Relaxed structures from a DFT study of an NbOI2-type monolayer of NbOBr2; at +1% biaxial strain

They can include metastable forms, forms that only their symmetry keeps from distorting, and reference structures, such as a clean host or a free molecule. Many lattices were held, and may come from another functional.

A free-standing sheet (4 Br, 2 Nb and 2 O atoms), relaxed in r2SCAN+rVV10:
8
Lattice="3.9079 0 0 0 7.0688 0 0 0 19" pbc="T T F"
Br 0.05 0 7.403
Br 0.05 3.534 7.736
Nb 0.05 1.512 9.5
O 2.004 1.545 9.5
O 2.004 5.524 9.5
Nb 0.05 5.557 9.5
Br 0.05 3.534 11.264
Br 0.05 0 11.597

A free-standing sheet (4 Br, 2 Nb and 2 O atoms), relaxed in r2SCAN+rVV10:
8
Lattice="3.9079 0 0 0 7.0688 0 0 0 19" pbc="T T F"
Br 0.012 0 7.439
Br 3.891 3.534 7.775
Nb 0.175 1.511 9.533
O 1.982 1.548 9.533
O 1.982 5.521 9.533
Nb 0.175 5.557 9.533
Br 3.892 3.535 11.291
Br 0.012 0 11.626

A free-standing sheet (4 Br, 2 Nb and 2 O atoms), relaxed in r2SCAN+rVV10:
8
Lattice="3.9079 0 0 0 7.0688 0 0 0 19" pbc="T T F"
Br 0.05 0 7.401
Br 0.05 3.534 7.746
O 2.002 1.526 9.5
Nb 3.815 1.507 9.5
O 2.005 5.542 9.5
Nb 0.192 5.561 9.5
Br 0.05 3.534 11.254
Br 0.05 0 11.599

A free-standing sheet (4 Br, 2 Nb and 2 O atoms), relaxed in r2SCAN+rVV10 while held at one point of the path of reversal:
8
Lattice="3.9079 0 0 0 7.0688 0 0 0 19" pbc="T T F"
Br 0.05 0 7.434
Br 0.05 3.534 7.779
O 2.002 1.527 9.533
Nb 3.815 1.508 9.533
O 2.005 5.542 9.533
Nb 0.192 5.561 9.533
Br 0.049 3.534 11.287
Br 0.05 0 11.631

A free-standing sheet (4 Br, 2 Nb and 2 O atoms), relaxed in r2SCAN:
8
Lattice="3.9241 0 0 0 7.1033 0 0 0 19" pbc="T T F"
Br 0.05 0 7.405
Br 0.05 3.552 7.74
Nb 0.05 1.518 9.5
O 2.012 1.549 9.5
Nb 0.05 5.585 9.5
O 2.012 5.554 9.5
Br 0.05 3.552 11.26
Br 0.05 0 11.595

A free-standing sheet (4 Br, 2 Nb and 2 O atoms), relaxed in r2SCAN:
8
Lattice="3.9241 0 0 0 7.1033 0 0 0 19" pbc="T T F"
Br 0.011 0 7.441
Br 3.905 3.552 7.78
Nb 0.185 1.518 9.533
O 1.985 1.553 9.533
Nb 0.185 5.586 9.533
O 1.985 5.551 9.533
Br 3.906 3.552 11.286
Br 0.01 0 11.624

A free-standing sheet (4 Br, 2 Nb and 2 O atoms), relaxed in r2SCAN:
8
Lattice="3.9241 0 0 0 7.1033 0 0 0 19" pbc="T T F"
Br 0.05 0 7.403
Br 0.05 3.552 7.751
O 2.016 1.53 9.5
Nb 3.821 1.513 9.5
Nb 0.203 5.59 9.5
O 2.008 5.574 9.5
Br 0.05 3.552 11.249
Br 0.05 0 11.597

A free-standing sheet (4 Br, 2 Nb and 2 O atoms), relaxed in r2SCAN while held at one point of the path of reversal:
8
Lattice="3.9241 0 0 0 7.1033 0 0 0 19" pbc="T T F"
Br 0.05 0 7.436
Br 0.05 3.552 7.784
O 2.016 1.53 9.532
Nb 3.821 1.513 9.533
Nb 0.202 5.59 9.533
O 2.008 5.574 9.533
Br 0.05 3.551 11.282
Br 0.05 0 11.63

A free-standing sheet (4 Br, 2 Nb and 2 O atoms), relaxed in PBEsol:
8
Lattice="3.9022 0 0 0 7.0352 0 0 0 19" pbc="T T F"
Br 0.05 0 7.422
Br 0.05 3.518 7.751
Nb 0.05 1.51 9.5
O 2.001 1.544 9.5
Nb 0.05 5.525 9.5
O 2.001 5.491 9.5
Br 0.05 3.518 11.249
Br 0.05 0 11.578

A free-standing sheet (4 Br, 2 Nb and 2 O atoms), relaxed in PBEsol:
8
Lattice="3.9022 0 0 0 7.0352 0 0 0 19" pbc="T T F"
Br 0.013 0 7.459
Br 3.885 3.517 7.79
Nb 0.17 1.511 9.533
O 1.984 1.548 9.533
Nb 0.17 5.524 9.533
O 1.984 5.487 9.532
Br 3.885 3.518 11.275
Br 0.013 0 11.606

A free-standing sheet (4 Br, 2 Nb and 2 O atoms), relaxed in PBEsol:
8
Lattice="3.9022 0 0 0 7.0352 0 0 0 19" pbc="T T F"
Br 0.05 0 7.421
Br 0.05 3.518 7.762
O 1.992 1.525 9.5
Nb 3.813 1.506 9.5
Nb 0.189 5.529 9.5
O 2.009 5.51 9.5
Br 0.05 3.518 11.238
Br 0.05 0 11.579

A free-standing sheet (4 Br, 2 Nb and 2 O atoms), relaxed in PBEsol while held at one point of the path of reversal:
8
Lattice="3.9022 0 0 0 7.0352 0 0 0 19" pbc="T T F"
Br 0.05 -0.001 7.454
Br 0.05 3.518 7.794
O 1.993 1.526 9.532
Nb 3.813 1.506 9.533
Nb 0.188 5.529 9.533
O 2.009 5.509 9.534
Br 0.049 3.517 11.271
Br 0.05 0.001 11.611

A free-standing sheet (4 Br, 2 Nb and 2 O atoms), relaxed in LDA:
8
Lattice="3.8521 0 0 0 6.9719 0 0 0 19" pbc="T T F"
Br 0.049 0 7.432
Br 0.049 3.486 7.757
Nb 0.049 1.499 9.5
O 1.975 1.539 9.5
O 1.975 5.433 9.5
Nb 0.049 5.473 9.5
Br 0.049 3.486 11.243
Br 0.049 0 11.568

A free-standing sheet (4 Br, 2 Nb and 2 O atoms), relaxed in LDA:
8
Lattice="3.8521 0 0 0 6.9719 0 0 0 19" pbc="T T F"
Br 0.023 0 7.467
Br 0.002 3.486 7.793
Nb 0.127 1.5 9.533
O 1.97 1.54 9.534
O 1.97 5.431 9.532
Nb 0.128 5.473 9.533
Br 0.002 3.486 11.272
Br 0.023 0 11.598

A free-standing sheet (4 Br, 2 Nb and 2 O atoms), relaxed in LDA:
8
Lattice="3.8521 0 0 0 6.9719 0 0 0 19" pbc="T T F"
Br 0.049 0 7.432
Br 0.049 3.486 7.762
O 1.962 1.529 9.5
Nb 3.813 1.497 9.5
O 1.988 5.443 9.5
Nb 0.137 5.475 9.5
Br 0.049 3.486 11.238
Br 0.049 0 11.568

A free-standing sheet (4 Br, 2 Nb and 2 O atoms), relaxed in LDA while held at one point of the path of reversal:
8
Lattice="3.8521 0 0 0 6.9719 0 0 0 19" pbc="T T F"
Br 0.049 0 7.464
Br 0.049 3.486 7.795
O 1.962 1.53 9.533
Nb 3.813 1.497 9.533
O 1.989 5.442 9.533
Nb 0.137 5.475 9.533
Br 0.049 3.486 11.271
Br 0.049 0 11.601
